Relaxed surfaces of Zr2CoCuSn2 (P3m1)

Miller indices refer to the conventional cell with roughly a = 4.4 Å, c = 6.8 Å. A slab's termination, or an adsorbate's site, needn't be the most stable one. Unless it was free, the lattice is the bulk crystal's, which may come from another functional.

A (10-12) slab (6 Co, 6 Cu, 12 Sn and 12 Zr atoms, net moment 1.1 μB), relaxed in r2SCAN with the first 12 atoms held:
36
Lattice="4.3491 0 0 0 10.1749 0 0 0 29.0335" pbc="T T F"
Co 0 7.117 12.565
Sn 2.175 2.554 13.138
Cu 0 1.142 13.449
Zr 2.175 9.624 13.453
Zr 0 4.623 13.55
Sn 2.175 6.672 13.937
Co 2.175 4.336 15.097
Sn 0 9.948 15.67
Zr 0 6.844 15.985
Cu 2.175 8.536 15.981
Zr 2.175 1.843 16.082
Sn 0 3.892 16.469
Sn 2.175 8.197 7.933
Zr 2.175 5.17 8.425
Zr 0 0.006 8.54
Cu 0 6.872 8.482
Co 0 3.537 8.591
Sn 2.175 2.126 8.716
Co 2.175 9.976 10.024
Sn 0 5.346 10.611
Cu 2.175 3.906 10.874
Zr 0 2.201 10.956
Zr 2.175 7.404 10.959
Sn 0 9.44 11.413
Co 0 1.542 17.624
Sn 2.175 7.152 18.186
Zr 2.175 4.071 18.53
Cu 0 5.758 18.601
Zr 0 9.211 18.594
Sn 2.175 1.114 18.958
Co 2.175 8.99 20.192
Zr 0 1.266 20.9
Sn 0 4.409 20.919
Cu 2.175 2.976 20.981
Zr 2.175 6.523 21.073
Sn 0 8.572 21.652

A (0001) slab (4 Co, 4 Cu, 8 Sn and 8 Zr atoms), relaxed in r2SCAN with the first 12 atoms held:
24
Lattice="4.3491 0 0 0 7.5218 0 0 0 27.0034" pbc="T T F"
Zr 0 0.001 10.795
Zr 2.175 3.762 10.795
Cu 2.175 1.255 11.932
Cu 0 5.016 11.932
Sn 0 2.508 12.652
Sn 2.175 6.269 12.652
Zr 0 0 14.351
Zr 2.175 3.761 14.351
Co 0 2.507 15.301
Co 2.175 6.268 15.301
Sn 2.175 1.255 16.016
Sn 0 5.016 16.016
Zr 2.175 3.755 7.577
Zr 0 7.516 7.577
Co 0 2.505 8.485
Co 2.175 6.266 8.485
Sn 2.175 1.252 9.126
Sn 0 5.013 9.126
Zr 0 0.005 17.671
Zr 2.175 3.765 17.671
Cu 2.175 1.259 18.799
Cu 0 5.02 18.799
Sn 0 2.513 19.301
Sn 2.175 6.274 19.301

A (01-12) slab (6 Co, 6 Cu, 12 Sn and 12 Zr atoms, net moment 0.8 μB), relaxed in r2SCAN with the first 12 atoms held:
36
Lattice="4.3491 0 0 0 10.1734 0 0 0 29.0399" pbc="T T F"
Cu 0 0.713 12.565
Sn 2.175 5.356 13.052
Zr 0 3.332 13.413
Co 0 6.763 13.367
Zr 2.175 8.33 13.509
Sn 2.175 1.154 13.942
Cu 2.175 3.494 15.098
Sn 0 8.136 15.585
Zr 2.175 6.112 15.946
Co 2.175 9.543 15.899
Zr 0 0.937 16.041
Sn 0 3.935 16.475
Sn 2.175 9.804 7.855
Cu 0 4.276 8.394
Zr 0 7.91 8.411
Zr 2.175 2.576 8.464
Co 0 0.882 8.629
Sn 2.175 5.71 8.68
Cu 2.175 7.975 10.074
Sn 0 2.585 10.563
Zr 2.175 0.514 10.845
Co 2.175 3.994 10.77
Zr 0 5.607 10.971
Sn 0 8.559 11.406
Cu 0 6.269 17.628
Sn 2.175 0.731 18.111
Co 0 2.141 18.459
Zr 0 8.909 18.506
Zr 2.175 3.721 18.597
Sn 2.175 6.736 18.964
Cu 2.175 8.984 20.216
Zr 2.175 1.434 20.94
Sn 0 3.471 20.856
Co 2.175 4.921 20.868
Zr 0 6.51 20.983
Sn 0 9.482 21.63

A (10-13) slab (12 Co, 12 Cu, 24 Sn and 24 Zr atoms), relaxed in r2SCAN with the first 30 atoms held:
72
Lattice="8.6886 0 0 -2.157 13.2099 0 0 0 26.4388" pbc="T T F"
Sn 0.016 11.603 11.094
Sn 4.36 11.603 11.094
Cu 2.189 13.05 11.128
Cu 6.533 13.05 11.128
Co 2.184 7.01 11.405
Co 6.528 7.01 11.405
Zr 2.187 9.649 11.895
Zr 6.531 9.649 11.895
Sn 0.013 7.713 12.668
Sn 4.357 7.713 12.668
Zr 0.008 4.722 12.76
Zr 4.353 4.722 12.76
Sn 0.005 1.612 13.046
Sn 4.35 1.612 13.046
Cu 2.179 3.059 13.081
Cu 6.523 3.059 13.081
Co 0.017 10.229 13.358
Co 4.361 10.229 13.358
Zr 0.02 12.868 13.847
Zr 4.364 12.868 13.847
Sn 2.189 10.932 14.621
Sn 6.534 10.932 14.621
Zr 2.185 7.941 14.713
Zr 6.53 7.941 14.713
Sn 2.182 4.832 14.999
Sn 6.527 4.832 14.999
Cu 0.011 6.279 15.034
Cu 4.356 6.279 15.034
Co 0.006 0.238 15.31
Co 4.351 0.238 15.31
Zr 2.175 3.194 8.217
Zr 6.519 3.194 8.217
Sn -0.002 1.212 8.599
Sn 4.342 1.212 8.599
Zr 2.179 11.383 8.924
Zr 6.523 11.383 8.924
Co 0.011 13.044 8.865
Co 4.355 13.044 8.865
Sn 2.181 8.325 9.032
Sn 6.525 8.325 9.032
Cu 0.008 9.698 9.321
Cu 4.352 9.697 9.321
Co 0.001 3.714 9.515
Co 4.345 3.714 9.515
Zr 0.004 6.427 9.858
Zr 4.349 6.427 9.858
Sn 2.178 4.544 10.742
Sn 6.522 4.544 10.742
Zr 2.174 1.563 10.851
Zr 6.518 1.563 10.851
Zr 0.008 2.893 15.782
Zr 4.352 2.893 15.782
Sn 2.181 0.943 16.541
Sn 6.526 0.943 16.541
Zr 0.022 11.096 16.652
Zr 4.366 11.096 16.652
Cu 2.191 9.467 17.032
Cu 6.535 9.467 17.032
Sn 0.017 8.025 17.068
Sn 4.361 8.025 17.068
Co 2.175 3.446 17.331
Co 6.52 3.446 17.331
Zr 2.187 6.057 17.684
Zr 6.532 6.057 17.684
Zr 0.018 1.307 18.516
Zr 4.362 1.307 18.516
Sn 0.008 4.207 18.647
Sn 4.353 4.207 18.647
Sn 2.198 11.512 18.724
Sn 6.542 11.512 18.724
Cu 0.026 12.838 18.839
Cu 4.37 12.838 18.839

A (01-13) slab (12 Co, 12 Cu, 24 Sn and 24 Zr atoms), relaxed in r2SCAN with the first 30 atoms held:
72
Lattice="8.6886 0 0 2.1587 13.2108 0 0 0 26.5641" pbc="T T F"
Sn 2.155 12.676 11.254
Sn 6.499 12.676 11.254
Zr 2.159 9.65 11.405
Zr 6.503 9.65 11.405
Sn 2.161 6.64 11.527
Sn 6.505 6.64 11.527
Co 4.332 8.084 11.567
Co 8.677 8.084 11.567
Cu 4.337 1.985 11.94
Cu 8.681 1.985 11.94
Zr 4.334 4.721 12.27
Zr 8.678 4.721 12.27
Sn 2.163 2.685 13.207
Sn 6.508 2.685 13.207
Zr 4.326 12.869 13.357
Zr 8.67 12.869 13.357
Sn 4.328 9.859 13.48
Sn 8.673 9.859 13.48
Co 2.156 11.303 13.519
Co 6.5 11.303 13.519
Cu 2.16 5.204 13.892
Cu 6.504 5.204 13.892
Zr 2.157 7.94 14.222
Zr 6.501 7.94 14.222
Sn 4.331 5.904 15.159
Sn 8.675 5.904 15.159
Zr 4.335 2.878 15.31
Zr 8.679 2.878 15.31
Sn 2.151 13.078 15.432
Sn 6.496 13.078 15.432
Sn 2.184 0.01 7.552
Sn 6.528 0.01 7.552
Zr 2.183 2.972 7.676
Zr 6.527 2.972 7.676
Co 4.37 1.38 8.094
Co 8.714 1.38 8.094
Zr 2.164 11.48 8.45
Zr 6.508 11.48 8.45
Cu 2.168 7.949 8.994
Cu 6.513 7.949 8.994
Sn 4.338 9.381 9.137
Sn 8.682 9.381 9.137
Zr 4.341 6.364 9.438
Zr 8.685 6.364 9.438
Sn 4.339 3.431 9.6
Sn 8.684 3.431 9.6
Co 2.165 4.855 9.569
Co 6.509 4.855 9.569
Cu 4.331 11.835 10.08
Cu 8.675 11.835 10.08
Zr 2.164 1.428 10.317
Zr 6.508 1.428 10.317
Co 2.166 1.283 15.702
Co 6.511 1.283 15.702
Cu 4.325 8.379 15.91
Cu 8.67 8.379 15.91
Zr 4.322 11.05 16.178
Zr 8.666 11.05 16.178
Zr 2.154 6.148 17.153
Zr 6.498 6.148 17.153
Co 4.322 4.517 17.291
Co 8.666 4.517 17.291
Sn 2.15 9.062 17.327
Sn 6.495 9.062 17.327
Sn 2.15 3.217 17.629
Sn 6.495 3.217 17.629
Cu 2.143 11.633 17.77
Cu 6.487 11.633 17.77
Zr 4.317 1.317 18.023
Zr 8.661 1.317 18.023
Sn 4.31 12.686 18.694
Sn 8.654 12.686 18.694
